Relaxed structures from a DFT study of interstitial H in amorphous Ga-Zn oxide (Ga:Zn = 1:2)

They can include metastable forms and reference structures, such as a clean host or a free molecule. Learned potentials proposed many of the starting structures, and made any amorphous part.

A periodic cell (Ga24HO84Zn48, charge +1), relaxed in HSE06:
157
Lattice="12.6149 0 0 0 12.6149 0 0 0 12.6149" pbc="T T T"
Zn 6.282 1.221 0.236
Ga 1.213 7.154 0.197
Zn 4.114 5.963 0.296
O 11.235 0.51 0.631
O 4.587 12.524 0.651
Zn 11.989 2.356 0.875
O 1.071 3.33 0.869
O 1.47 12.556 0.872
O 8.295 0.758 1.025
Zn 6.636 4.013 0.979
O 8.582 4.367 1.045
Zn 10.521 6.798 1.04
O 12.311 7.554 1.104
O 4.362 9.223 1.122
O 9.086 8.07 1.151
O 5.473 5.404 1.404
O 2.506 6.61 1.366
Ga 8.138 11.524 1.525
Ga 3.069 0.18 1.665
Zn 5.06 10.82 1.704
Zn 12.48 12.539 1.907
O 6.322 2.307 2.152
Zn 3.282 8.316 2.33
O 3.229 1.878 2.477
O 6.613 11.396 2.537
Ga 1.617 2.821 2.563
O 9.388 10.7 2.563
O 0.013 1.907 2.727
Zn 8.761 5.088 2.826
Ga 0.015 8.245 2.762
Ga 9.382 8.832 2.767
O 1.583 9.109 2.873
Zn 8.099 1.926 2.952
O 10.285 6.239 3.044
O 3.126 11.563 3.018
Zn 5.194 5.609 3.244
Zn 2.123 6.022 3.235
Ga 4.907 2.22 3.318
O 11.134 8.979 3.439
O 1.678 4.245 3.701
O 3.792 6.939 3.682
O 12.493 11.856 3.687
O 7.125 5.732 3.845
Zn 10.828 10.902 3.833
Zn 1.499 10.724 3.869
O 0.41 6.849 4.005
O 8.909 3.489 4.065
O 4.687 3.87 4.099
O 8.549 0.595 4.207
Zn 6.957 12.153 4.252
O 8.448 8.534 4.369
O 5.261 0.762 4.494
Zn 12.34 1.03 4.451
Ga 11.347 6.147 4.518
Zn 3.886 11.955 4.721
Ga 7.243 7.261 4.842
O 11.609 4.35 5.029
O 1.069 2.089 5.331
Ga 0.794 3.896 5.274
Zn 3.778 8.044 5.256
Ga 10.189 3.188 5.383
O 3.838 10.03 5.376
Zn 7.679 4.453 5.459
O 5.753 7.968 5.647
O 10.961 1.544 5.748
Zn 0.623 7.956 5.706
O 0.702 9.912 5.754
O 10.349 11.002 5.758
O 7.206 11.054 5.84
Zn 9.424 0.204 5.851
Ga 4.747 3.852 5.93
Zn 8.727 9.818 5.884
O 11.259 7.114 6.112
Zn 5.661 9.902 6.063
O 6.444 3.124 6.204
O 2.696 12.389 6.187
Zn 5.32 1.257 6.389
O 7.66 6.26 6.417
O 2.331 7.415 6.413
O 3.769 2.459 6.537
Ga 2.247 1.469 6.609
O 4.442 5.44 6.744
Zn 2.407 10.535 6.741
O 1.35 4.668 6.805
Ga 11.882 10.567 6.764
O 9.211 3.743 6.865
Zn 9.273 7.046 7.112
Ga 2.695 5.85 7.234
Zn 5.857 6.696 7.275
Zn 12.033 1.388 7.491
Zn 7.813 2.441 7.463
O 8.5 0.559 7.551
O 8.723 8.864 7.634
O 12.599 12.065 7.603
Zn 7.065 11.682 7.841
O 5.62 0.359 7.973
O 5.774 10.15 7.974
O 1.256 1.948 8.087
Zn 11.683 7.352 8.057
O 11.425 9.367 8.096
O 2.719 9.65 8.398
Zn 10.053 4.249 8.642
O 10.653 2.005 8.746
Zn 1.061 3.936 8.69
O 10.072 6.293 8.677
O 5.395 7.755 8.812
Ga 4.446 9.386 8.915
O 2.628 5.404 9.043
Zn 7.142 8.916 8.967
Ga 9.727 9.852 9.017
Ga 9.502 0.635 9.126
O 10.383 11.614 9.08
O 7.11 2.41 9.232
O 11.862 4.269 9.413
O 7.992 10.67 9.395
Ga 12.155 11.863 9.403
Ga 5.615 1.357 9.497
O 0.199 7.26 9.595
O 4.114 2.372 9.677
Zn 2.359 1.527 9.755
Zn 4.131 4.304 9.752
O 5.896 5.039 9.835
Zn 2.223 10.522 10.036
Zn 11.846 2.505 10.341
Zn 2.172 6.902 10.258
Ga 7.038 3.761 10.445
O 8.761 4.422 10.45
Zn 9.3 6.878 10.355
Zn 12.183 8.901 10.423
O 12.368 0.662 10.514
Zn 5.872 6.838 10.535
O 0.353 10.644 10.509
O 1.291 2.983 10.555
Zn 12.011 5.764 10.594
O 10.165 8.841 10.567
O 4.191 10.083 10.645
O 2.609 12.413 10.587
O 7.599 7.789 10.68
O 8.93 0.626 10.864
O 5.994 0.249 10.964
Zn 7.617 11.726 10.968
O 4.096 7.01 11.308
Zn 4.335 11.946 11.362
O 1.756 8.404 11.588
O 1.077 5.668 11.689
Zn 0.953 12.443 11.711
O 3.612 4.216 11.901
O 10.491 5.942 11.883
O 6.363 2.994 11.984
Ga 1.765 3.982 11.959
Zn 3.723 8.79 12.017
O 10.594 2.801 12.143
H 4.234 3.497 12.091
Ga 9.546 4.348 12.111
Zn 8.579 8.933 12.065
Ga 9.718 1.054 12.433
O 7.919 10.676 12.535

A periodic cell (Ga24HO84Zn48, charge +1), relaxed in r2SCAN:
157
Lattice="12.6149 0 0 0 12.6149 0 0 0 12.6149" pbc="T T T"
Ga 1.245 7.228 0.159
Zn 6.19 1.252 0.263
Zn 4.07 5.772 0.274
O 11.313 0.479 0.494
O 4.583 12.552 0.65
Zn 12.005 2.354 0.812
O 1.012 3.383 0.863
Zn 6.604 4.032 0.914
O 1.436 12.507 0.913
O 8.582 4.392 1.029
Zn 10.553 6.82 1.011
O 8.361 0.769 1.1
O 12.331 7.63 1.069
O 9.111 8.091 1.132
O 4.428 9.232 1.166
O 2.517 6.643 1.345
O 5.509 5.442 1.412
Ga 8.139 11.529 1.542
Ga 3.047 0.192 1.656
Zn 5.017 10.861 1.783
Zn 12.421 12.559 1.93
O 6.295 2.307 2.127
Zn 3.326 8.294 2.326
O 3.185 1.878 2.485
Ga 1.578 2.839 2.539
O 6.606 11.45 2.548
O 9.385 10.709 2.598
O 12.583 1.906 2.713
Zn 8.755 5.117 2.794
Ga 0.046 8.269 2.752
Ga 9.408 8.823 2.766
Zn 8.104 1.94 2.913
O 1.631 9.112 2.887
O 10.279 6.282 3.023
O 3.19 11.552 3.003
Zn 5.183 5.59 3.248
Zn 2.117 6.03 3.192
Ga 4.876 2.229 3.289
O 11.161 8.993 3.445
O 1.662 4.267 3.675
O 3.789 6.917 3.694
O 12.529 11.86 3.708
O 7.121 5.72 3.844
Zn 10.855 10.91 3.833
Zn 1.543 10.723 3.885
O 8.92 3.507 4.029
O 0.419 6.86 3.999
O 4.643 3.854 4.125
O 8.519 0.668 4.26
Zn 6.955 12.19 4.261
O 8.459 8.529 4.365
O 5.228 0.781 4.49
Zn 12.387 1.039 4.467
Ga 11.345 6.165 4.499
Zn 3.887 11.945 4.742
Ga 7.235 7.263 4.831
O 11.621 4.365 5.022
O 1.146 2.115 5.287
Ga 10.201 3.19 5.345
Ga 0.814 3.925 5.269
Zn 3.766 8.039 5.254
Zn 7.691 4.461 5.437
O 3.793 10.028 5.404
O 5.747 7.987 5.633
Zn 0.648 7.954 5.699
Zn 9.453 0.212 5.849
O 10.995 1.553 5.752
O 0.716 9.908 5.76
O 10.343 11.005 5.754
O 7.186 11.063 5.83
Zn 8.71 9.832 5.855
Ga 4.755 3.85 5.953
O 11.247 7.14 6.095
Zn 5.636 9.916 6.05
O 6.459 3.111 6.186
O 2.687 12.387 6.194
Zn 5.399 1.262 6.351
O 7.657 6.266 6.417
O 2.341 7.428 6.444
Ga 2.255 1.471 6.613
O 3.814 2.471 6.74
O 4.462 5.461 6.721
Ga 11.882 10.554 6.75
O 9.222 3.744 6.838
O 1.381 4.668 6.812
Zn 2.392 10.541 6.815
Zn 9.273 7.083 7.083
Ga 2.724 5.858 7.263
Zn 5.866 6.717 7.274
Zn 7.858 2.43 7.425
O 8.506 0.54 7.548
Zn 12.02 1.399 7.51
O 8.696 8.895 7.615
O 12.598 12.064 7.58
Zn 7.069 11.661 7.824
O 5.61 0.338 7.939
Zn 11.711 7.331 8.017
O 5.75 10.149 7.964
O 1.243 1.957 8.078
O 11.417 9.373 8.108
H 3.957 2.461 8.453
O 2.675 9.664 8.483
Zn 10.06 4.282 8.604
O 10.075 6.322 8.644
Zn 1.079 3.964 8.713
O 10.642 2.006 8.77
O 5.376 7.744 8.818
Ga 4.425 9.392 8.931
Zn 7.115 8.913 8.964
Ga 9.693 9.871 9.001
Ga 9.487 0.634 9.141
O 2.642 5.402 9.066
O 10.388 11.622 9.121
O 7.115 2.396 9.185
O 4.065 2.35 9.436
O 11.855 4.297 9.381
O 7.961 10.686 9.398
Ga 12.181 11.84 9.38
Ga 5.672 1.299 9.476
O 0.205 7.287 9.573
O 5.897 4.997 9.844
Zn 2.028 1.373 9.858
Zn 4.093 4.385 10.096
Zn 2.197 6.912 10.25
Zn 9.278 6.855 10.329
Zn 12.08 8.901 10.337
Zn 2.178 10.294 10.271
O 12.543 0.698 10.398
Zn 11.822 2.537 10.351
Ga 7.093 3.751 10.411
O 8.801 4.461 10.389
Zn 5.893 6.808 10.534
O 10.106 8.844 10.548
O 1.254 3.027 10.557
Zn 12.013 5.78 10.583
O 0.269 10.626 10.578
O 7.588 7.787 10.666
O 4.261 10.043 10.69
O 2.563 12.32 10.652
O 8.898 0.625 10.877
O 5.947 0.251 10.961
Zn 7.588 11.728 10.985
O 4.129 6.94 11.316
Zn 4.302 11.909 11.38
O 1.879 8.469 11.545
O 1.05 5.732 11.676
Zn 0.845 12.324 11.778
O 3.586 4.137 11.943
O 10.488 5.959 11.867
O 6.651 2.92 11.98
Ga 1.798 4.032 11.97
Zn 8.582 8.938 12.049
O 10.583 2.795 12.104
Ga 9.535 4.36 12.091
Zn 3.911 8.703 12.06
Ga 9.705 1.059 12.442
O 7.923 10.685 12.544

A periodic cell (Ga24HO84Zn48, charge +1), relaxed in HSE06:
157
Lattice="12.6149 0 0 0 12.6149 0 0 0 12.6149" pbc="T T T"
Ga 1.242 7.218 0.161
Zn 6.17 1.265 0.262
Zn 4.066 5.769 0.269
O 11.309 0.491 0.495
O 4.575 12.548 0.65
Zn 11.995 2.365 0.822
O 1.014 3.378 0.859
Zn 6.614 4.032 0.923
O 1.444 12.514 0.904
O 8.587 4.4 1.033
Zn 10.55 6.82 1.016
O 8.377 0.766 1.104
O 12.329 7.628 1.061
O 9.105 8.087 1.145
O 4.424 9.23 1.162
O 2.509 6.641 1.345
O 5.501 5.432 1.408
Ga 8.144 11.534 1.544
Ga 3.047 0.194 1.657
Zn 5.027 10.858 1.766
Zn 12.432 12.57 1.916
O 6.294 2.3 2.133
Zn 3.316 8.293 2.317
O 3.188 1.879 2.482
Ga 1.583 2.842 2.529
O 6.612 11.44 2.543
O 9.386 10.707 2.593
O 12.592 1.911 2.709
Ga 0.037 8.262 2.742
Zn 8.765 5.111 2.805
Ga 9.399 8.83 2.768
Zn 8.109 1.932 2.915
O 1.615 9.11 2.874
O 10.294 6.264 3.03
O 3.172 11.562 3.004
Zn 5.187 5.59 3.242
Zn 2.116 6.031 3.194
Ga 4.876 2.225 3.292
O 11.154 8.986 3.431
O 1.663 4.262 3.67
O 3.789 6.921 3.686
O 12.512 11.866 3.692
O 7.123 5.723 3.848
Zn 10.855 10.896 3.836
Zn 1.522 10.726 3.855
O 8.927 3.505 4.043
O 0.417 6.864 3.989
O 4.65 3.846 4.129
O 8.512 0.661 4.262
Zn 6.955 12.179 4.258
O 8.457 8.525 4.366
O 5.224 0.778 4.491
Zn 12.385 1.045 4.457
Ga 11.357 6.163 4.504
Zn 3.876 11.946 4.737
Ga 7.238 7.259 4.833
O 11.628 4.366 5.026
O 1.148 2.111 5.285
Ga 0.818 3.918 5.262
Zn 3.771 8.036 5.251
Ga 10.207 3.198 5.356
Zn 7.692 4.456 5.44
O 3.81 10.029 5.4
O 5.752 7.976 5.634
O 10.995 1.56 5.745
Zn 0.648 7.956 5.694
Zn 9.454 0.216 5.847
O 0.71 9.911 5.761
O 10.347 11.004 5.754
O 7.186 11.054 5.829
Zn 8.713 9.83 5.859
Ga 4.755 3.848 5.953
O 11.268 7.132 6.1
Zn 5.642 9.899 6.066
O 6.456 3.115 6.194
O 2.697 12.394 6.203
Zn 5.387 1.269 6.35
O 7.663 6.266 6.413
O 2.34 7.417 6.434
Ga 2.256 1.474 6.609
O 3.811 2.475 6.737
O 4.456 5.452 6.724
O 9.229 3.742 6.847
O 1.389 4.659 6.8
Zn 2.401 10.536 6.796
Ga 11.881 10.554 6.753
Zn 9.267 7.084 7.093
Ga 2.719 5.853 7.256
Zn 5.861 6.709 7.268
Zn 7.857 2.433 7.435
Zn 12.018 1.392 7.507
O 8.519 0.546 7.552
O 8.703 8.898 7.623
O 12.586 12.059 7.587
Zn 7.073 11.663 7.817
O 5.628 0.348 7.935
Zn 11.694 7.348 8.038
O 5.755 10.152 7.975
O 1.242 1.955 8.067
O 11.412 9.381 8.108
H 3.961 2.457 8.447
O 2.696 9.661 8.468
Zn 10.053 4.295 8.617
Zn 1.074 3.964 8.705
O 10.065 6.332 8.654
O 10.65 1.991 8.775
O 5.396 7.753 8.812
Ga 4.436 9.389 8.933
Zn 7.125 8.924 8.975
Ga 9.698 9.874 9.01
Ga 9.495 0.626 9.143
O 2.634 5.408 9.058
O 10.393 11.619 9.137
O 7.106 2.405 9.189
O 4.071 2.347 9.424
O 11.852 4.296 9.378
O 7.971 10.696 9.396
Ga 12.18 11.84 9.385
Ga 5.675 1.3 9.472
O 0.189 7.293 9.593
Zn 2.019 1.376 9.85
O 5.894 4.995 9.857
Zn 4.088 4.385 10.093
Zn 2.19 10.31 10.236
Zn 11.822 2.531 10.345
Zn 2.185 6.906 10.257
Zn 9.285 6.875 10.345
O 12.555 0.693 10.398
Ga 7.088 3.751 10.417
O 8.793 4.451 10.4
Zn 12.08 8.906 10.37
Zn 5.891 6.81 10.528
O 1.249 3.029 10.553
Zn 12.011 5.773 10.587
O 10.107 8.853 10.556
O 0.284 10.627 10.569
O 2.569 12.324 10.64
O 7.588 7.794 10.678
O 4.255 10.043 10.684
O 8.908 0.627 10.877
O 5.945 0.255 10.957
Zn 7.597 11.735 10.986
O 4.13 6.945 11.317
Zn 4.304 11.912 11.373
O 1.869 8.46 11.555
O 1.044 5.725 11.682
Zn 0.862 12.307 11.769
O 3.572 4.14 11.936
O 10.48 5.956 11.869
O 6.641 2.926 11.983
Ga 1.791 4.027 11.966
O 10.577 2.801 12.113
Ga 9.53 4.36 12.094
Zn 3.892 8.706 12.057
Zn 8.56 8.94 12.07
Ga 9.708 1.064 12.441
O 7.921 10.695 12.549

A periodic cell (Ga24HO84Zn48, charge -1), relaxed in r2SCAN:
157
Lattice="12.6149 0 0 0 12.6149 0 0 0 12.6149" pbc="T T T"
Zn 6.247 1.254 0.231
Ga 1.245 7.277 0.203
Zn 4.066 5.826 0.329
O 11.24 0.591 0.641
O 4.587 12.564 0.669
Zn 11.966 2.437 0.899
O 0.996 3.438 0.929
Zn 6.561 4.054 0.895
Zn 10.588 6.859 0.945
O 1.448 12.56 0.92
O 8.306 0.81 1.028
O 8.531 4.38 0.973
O 12.335 7.772 1.066
O 9.119 8.127 1.093
O 4.403 9.26 1.214
O 5.542 5.511 1.424
O 2.484 6.667 1.412
Ga 8.154 11.584 1.484
Ga 3.06 0.216 1.687
Zn 5.042 10.884 1.787
Zn 12.444 12.594 1.95
O 6.309 2.325 2.127
Zn 3.306 8.317 2.377
O 9.497 10.808 2.447
O 3.2 1.902 2.525
O 6.654 11.427 2.531
Ga 1.599 2.878 2.583
O 10.524 5.884 2.623
Ga 9.336 8.952 2.69
O 0.008 1.926 2.772
Zn 8.778 5.08 2.75
Ga -0.001 8.266 2.818
Zn 8.097 1.958 2.939
O 1.603 9.082 2.989
O 3.172 11.566 3.027
Ga 4.908 2.256 3.311
Zn 5.301 5.682 3.28
Zn 2.094 6.066 3.276
O 11.07 8.965 3.457
O 3.805 6.921 3.709
O 12.53 11.86 3.719
O 1.696 4.281 3.753
O 7.235 5.738 3.849
Zn 10.846 10.916 3.83
Zn 1.548 10.731 3.936
O 8.942 3.478 4.046
O 4.735 3.913 4.091
O 0.286 6.868 4.095
O 8.575 0.609 4.189
O 8.277 8.775 4.209
Ga 11.152 6.089 4.324
Zn 6.981 12.17 4.251
O 5.281 0.761 4.464
Zn 12.375 1.037 4.498
Zn 3.932 11.948 4.754
Ga 7.596 7.204 4.923
O 11.629 4.389 5.076
Ga 0.805 3.949 5.332
O 9.713 6.648 5.275
Zn 3.948 8.025 5.272
O 1.048 2.125 5.421
Ga 10.217 3.21 5.38
O 3.889 10.037 5.414
Zn 7.73 4.474 5.466
O 5.928 7.966 5.592
Zn 9.434 0.215 5.843
O 10.971 1.545 5.771
Zn 0.8 7.915 5.831
Zn 8.74 9.808 5.848
O 0.759 9.897 5.784
O 10.372 11.006 5.751
Ga 4.794 3.854 5.928
O 7.247 11.108 5.858
Zn 5.762 9.864 6.02
O 6.487 3.074 6.152
O 2.656 12.382 6.154
Zn 5.394 1.255 6.359
O 3.814 2.427 6.476
O 2.536 7.436 6.473
O 7.514 6.142 6.577
H 12.212 7.026 6.579
Ga 2.279 1.475 6.651
O 4.478 5.417 6.759
Zn 2.46 10.545 6.804
Ga 11.922 10.581 6.753
O 9.243 3.732 6.885
O 1.428 4.667 6.864
Zn 9.243 6.902 7.126
Ga 2.773 5.846 7.324
Zn 5.823 6.745 7.264
Zn 7.843 2.445 7.439
O 8.516 0.56 7.547
Zn 12.079 1.423 7.501
O 8.71 8.834 7.594
O 0.006 12.08 7.611
Zn 7.063 11.684 7.84
O 5.768 10.135 7.947
O 5.602 0.338 7.952
O 1.299 1.942 8.149
Zn 11.818 7.43 8.079
O 11.405 9.4 8.087
O 2.687 9.705 8.493
Zn 10.116 4.257 8.623
O 10.205 6.356 8.656
O 10.689 2.029 8.757
Zn 1.144 3.945 8.763
O 5.329 7.75 8.829
Zn 7.121 8.89 8.916
Ga 4.434 9.414 8.934
Ga 9.696 9.87 8.96
Ga 9.524 0.662 9.12
O 2.653 5.405 9.131
O 10.385 11.627 9.078
O 7.108 2.391 9.189
O 11.91 4.299 9.408
O 7.97 10.67 9.374
Ga 12.17 11.862 9.411
Ga 5.595 1.357 9.473
O 4.078 2.331 9.657
O 0.231 7.363 9.7
Zn 2.336 1.5 9.862
O 5.88 5 9.899
Zn 4.12 4.227 10.135
O 8.816 4.461 10.35
Zn 2.246 6.913 10.325
Zn 9.3 6.881 10.3
Zn 2.183 10.32 10.283
Zn 11.875 2.54 10.371
Ga 7.098 3.754 10.398
O 12.368 0.672 10.519
Zn 5.872 6.809 10.529
O 10.099 8.878 10.543
Zn 12.067 8.94 10.459
O 1.269 2.993 10.642
Zn 12.041 5.801 10.583
O 7.592 7.784 10.627
O 0.283 10.644 10.584
O 4.275 10.076 10.694
O 2.57 12.346 10.654
O 8.936 0.638 10.857
Zn 7.603 11.752 10.938
O 5.978 0.251 10.951
O 4.142 6.995 11.371
Zn 4.323 11.953 11.375
O 1.913 8.514 11.606
O 1.042 5.761 11.738
O 10.473 5.999 11.807
Zn 0.917 12.465 11.759
O 6.642 2.939 11.969
Ga 1.792 4.059 12.023
O 3.572 4.201 12.02
Zn 8.567 8.958 12.011
O 10.595 2.852 12.111
Ga 9.526 4.399 12.072
Zn 3.92 8.761 12.09
Ga 9.708 1.126 12.425
O 7.904 10.702 12.508

A periodic cell (Ga24HO84Zn48, charge -1), relaxed in HSE06:
157
Lattice="12.6149 0 0 0 12.6149 0 0 0 12.6149" pbc="T T T"
Zn 6.262 1.259 0.229
Ga 1.239 7.262 0.206
Zn 4.06 5.823 0.321
O 11.219 0.604 0.662
O 4.579 12.553 0.67
Zn 11.948 2.449 0.914
O 0.996 3.427 0.922
Zn 6.57 4.052 0.904
O 1.456 12.565 0.909
O 8.3 0.8 1.015
O 8.533 4.392 0.978
Zn 10.58 6.855 0.953
O 12.331 7.761 1.061
O 9.11 8.12 1.108
O 4.396 9.256 1.206
O 5.533 5.502 1.418
O 2.474 6.662 1.413
Ga 8.155 11.582 1.486
Ga 3.059 0.213 1.687
Zn 5.059 10.876 1.757
Zn 12.457 12.605 1.935
O 6.311 2.32 2.137
Zn 3.294 8.315 2.365
O 9.486 10.798 2.449
O 3.203 1.9 2.517
O 6.657 11.418 2.527
Ga 1.605 2.878 2.572
O 10.536 5.874 2.628
Ga 9.327 8.95 2.698
O 0.019 1.93 2.769
Zn 8.787 5.081 2.761
Ga 12.603 8.254 2.809
Zn 8.094 1.961 2.957
O 1.585 9.076 2.977
O 3.142 11.577 3.031
Ga 4.907 2.251 3.313
Zn 5.299 5.679 3.27
Zn 2.093 6.065 3.277
O 11.065 8.96 3.441
O 1.694 4.275 3.744
O 3.803 6.927 3.701
O 12.513 11.866 3.704
Zn 10.845 10.904 3.826
O 7.233 5.741 3.852
Zn 1.521 10.73 3.91
O 8.949 3.479 4.058
O 4.739 3.904 4.092
O 0.28 6.872 4.093
O 8.567 0.604 4.191
O 8.28 8.761 4.22
Zn 6.979 12.162 4.249
Ga 11.156 6.083 4.328
O 5.275 0.76 4.466
Zn 12.373 1.044 4.488
Zn 3.915 11.952 4.746
Ga 7.58 7.202 4.925
O 11.635 4.384 5.074
Ga 0.808 3.943 5.322
O 9.724 6.642 5.277
Zn 3.947 8.025 5.265
O 1.049 2.122 5.417
Ga 10.223 3.217 5.389
O 3.901 10.04 5.407
Zn 7.739 4.478 5.473
O 5.922 7.961 5.599
O 10.378 11.005 5.748
Zn 9.439 0.216 5.84
O 10.971 1.551 5.763
Zn 0.803 7.922 5.826
O 0.754 9.905 5.786
Ga 4.797 3.855 5.925
Zn 8.744 9.808 5.853
O 7.247 11.1 5.857
Zn 5.762 9.858 6.036
O 6.487 3.082 6.158
O 2.675 12.394 6.173
Zn 5.38 1.267 6.361
O 3.808 2.44 6.473
O 2.535 7.427 6.465
Ga 2.28 1.483 6.646
O 7.516 6.149 6.573
H 12.215 7.03 6.589
O 1.425 4.667 6.85
O 4.471 5.411 6.758
Zn 2.469 10.544 6.788
Ga 11.92 10.583 6.757
O 9.251 3.731 6.891
Zn 9.241 6.909 7.12
Ga 2.767 5.84 7.314
Zn 5.817 6.733 7.262
Zn 7.845 2.447 7.445
O 8.53 0.566 7.549
Zn 12.079 1.417 7.498
O 8.718 8.838 7.602
O 12.612 12.078 7.619
Zn 7.07 11.689 7.833
O 5.622 0.355 7.952
O 5.774 10.143 7.957
O 1.301 1.945 8.139
Zn 11.814 7.44 8.101
O 11.402 9.406 8.084
O 2.71 9.701 8.476
Zn 10.111 4.272 8.635
O 10.195 6.361 8.657
O 10.698 2.016 8.76
Zn 1.138 3.949 8.755
O 5.356 7.764 8.826
Zn 7.135 8.902 8.925
Ga 4.447 9.414 8.936
Ga 9.704 9.87 8.97
Ga 9.534 0.655 9.12
O 2.644 5.409 9.119
O 10.39 11.624 9.086
O 7.11 2.4 9.194
O 11.908 4.297 9.409
O 7.982 10.679 9.371
Ga 12.167 11.863 9.416
Ga 5.608 1.359 9.476
O 4.093 2.329 9.656
O 0.218 7.364 9.724
Zn 2.347 1.513 9.85
O 5.882 5.001 9.911
Zn 4.122 4.226 10.136
Zn 2.197 10.347 10.241
Zn 2.236 6.902 10.334
Zn 9.31 6.898 10.307
Zn 11.877 2.531 10.365
Ga 7.097 3.757 10.401
O 8.812 4.455 10.361
O 12.364 0.663 10.53
Zn 5.872 6.813 10.527
Zn 12.077 8.944 10.497
O 1.267 2.99 10.636
Zn 12.036 5.793 10.591
O 7.597 7.789 10.639
O 10.107 8.887 10.553
O 0.303 10.647 10.573
O 2.58 12.355 10.639
O 4.264 10.078 10.689
O 8.951 0.635 10.855
Zn 7.617 11.753 10.941
O 5.984 0.253 10.951
O 4.14 6.998 11.368
Zn 4.328 11.958 11.371
O 1.898 8.499 11.618
O 1.036 5.749 11.745
Zn 0.934 12.448 11.745
O 10.465 5.995 11.813
O 6.639 2.947 11.97
Ga 1.784 4.048 12.018
O 3.557 4.202 12.015
Zn 8.552 8.954 12.029
O 10.584 2.855 12.12
Ga 9.52 4.398 12.076
Zn 3.894 8.763 12.082
Ga 9.706 1.128 12.424
O 7.897 10.702 12.514

A periodic cell (Ga24HO84Zn48, charge -1), relaxed in r2SCAN:
157
Lattice="12.6149 0 0 0 12.6149 0 0 0 12.6149" pbc="T T T"
Zn 6.308 1.227 0.224
Ga 1.181 7.005 0.174
Zn 4.054 5.771 0.257
O 4.556 12.565 0.655
O 1.4 0.241 0.88
O 11.109 0.503 0.914
Zn 6.62 4.04 0.913
O 8.254 0.691 1.012
O 0.985 3.463 0.962
O 8.6 4.388 1.047
Zn 11.982 2.271 1.067
Zn 10.554 6.741 1.059
O 12.342 7.521 1.129
O 9.165 8.084 1.124
O 4.12 9.319 1.115
H 12.518 10.269 1.271
O 5.536 5.483 1.362
O 2.491 6.564 1.376
Ga 8.112 11.457 1.526
Zn 12.433 11.949 1.571
Ga 3.026 0.269 1.659
Zn 4.943 10.845 1.732
O 6.317 2.307 2.101
Zn 3.219 8.271 2.348
Ga 12.575 8.924 2.273
O 3.228 1.918 2.529
O 6.559 11.314 2.524
Ga 1.62 2.901 2.587
O 9.345 10.64 2.599
Zn 8.757 5.085 2.826
Ga 9.429 8.744 2.802
Zn 8.086 1.883 2.897
O 12.576 2.187 2.907
O 10.217 6.323 3.034
O 3.082 11.592 2.977
Zn 5.201 5.636 3.201
Zn 2.036 6.034 3.243
O 1.553 9.013 3.208
Ga 4.929 2.238 3.301
O 11.192 8.979 3.457
O 12.467 11.88 3.575
O 3.795 6.938 3.679
O 1.877 4.212 3.83
Zn 10.792 10.94 3.839
O 7.131 5.734 3.855
Zn 1.494 10.85 3.948
O 8.854 3.454 4.026
O 4.807 3.895 4.082
O 8.509 0.551 4.169
O 0.474 6.634 4.241
Zn 6.948 12.077 4.233
Zn 12.296 1.024 4.36
O 8.463 8.504 4.397
O 5.292 0.751 4.463
Ga 11.323 6.247 4.505
Zn 3.917 11.973 4.679
Ga 7.266 7.231 4.899
O 11.534 4.377 4.972
Ga 0.713 3.978 5.232
Zn 0.994 8.171 5.218
Ga 10.178 3.168 5.319
Zn 3.88 8.047 5.251
Zn 7.647 4.412 5.433
O 3.89 10.08 5.361
O 0.813 2.135 5.557
O 10.875 1.487 5.685
O 5.797 7.995 5.695
Zn 9.382 0.164 5.823
O 0.756 10.024 5.757
O 10.367 10.985 5.773
Ga 4.734 3.874 5.915
Zn 8.783 9.747 5.921
O 7.271 11.03 5.853
O 10.891 7.04 6.101
Zn 5.694 9.93 6.086
O 2.611 12.424 6.062
O 6.423 3.1 6.238
Zn 5.349 1.269 6.365
O 3.748 2.433 6.395
O 2.431 7.54 6.436
O 7.572 6.177 6.476
Ga 2.207 1.501 6.582
O 4.419 5.468 6.703
O 9.22 3.721 6.832
O 1.307 4.759 6.766
Zn 2.454 10.593 6.75
Ga 11.914 10.589 6.8
Ga 2.673 5.916 7.212
Zn 9.221 6.905 7.155
Zn 5.829 6.672 7.339
Zn 12.059 1.403 7.383
Zn 7.862 2.416 7.428
O 8.503 0.522 7.549
O 8.693 8.783 7.659
O 0.006 12.101 7.663
Zn 11.73 7.293 7.833
O 5.629 0.337 7.939
Zn 7.096 11.659 7.857
O 11.422 9.31 8.039
O 5.78 10.149 8.002
O 1.329 1.991 8.156
O 2.733 9.766 8.414
Zn 1.083 3.967 8.572
Zn 10.125 4.164 8.622
O 10.684 1.988 8.7
O 10.141 6.197 8.707
O 5.36 7.751 8.858
O 2.635 5.327 9.014
Zn 7.135 8.876 8.981
Ga 4.433 9.403 8.95
Ga 9.739 9.79 8.993
O 10.385 11.563 9.015
Ga 9.538 0.607 9.114
O 7.212 2.37 9.214
O 11.976 4.163 9.431
O 0.226 7.154 9.401
O 7.999 10.626 9.409
Ga 5.697 1.343 9.468
O 4.245 2.428 9.539
Ga 12.142 11.836 9.481
Zn 2.549 1.621 9.661
O 5.962 5.039 9.857
Zn 4.167 4.315 10.041
Zn 2.202 10.625 10.072
Zn 2.163 6.785 10.245
Zn 12.24 8.79 10.242
Zn 9.303 6.794 10.343
Zn 11.845 2.443 10.373
Ga 7.134 3.753 10.405
O 8.87 4.393 10.418
O 0.349 10.516 10.399
Zn 11.962 5.763 10.498
O 10.193 8.776 10.533
Zn 5.884 6.831 10.596
O 2.628 12.503 10.577
O 12.089 0.549 10.707
O 7.624 7.747 10.679
O 4.152 10.095 10.69
O 8.966 0.573 10.861
O 1.26 2.551 10.904
O 6.006 0.229 10.951
Zn 7.632 11.701 10.971
O 4.106 6.981 11.325
Zn 4.332 11.957 11.385
O 1.699 8.266 11.544
O 0.99 5.57 11.623
Zn 1.121 0.589 11.667
O 3.547 4.179 11.894
O 10.523 5.907 11.892
O 6.682 2.939 11.977
Ga 1.781 3.907 12.01
Zn 3.634 8.733 12.002
Zn 8.677 8.907 12.026
Ga 9.587 4.292 12.129
O 10.625 2.736 12.193
Ga 9.742 1.002 12.448
O 7.939 10.622 12.518
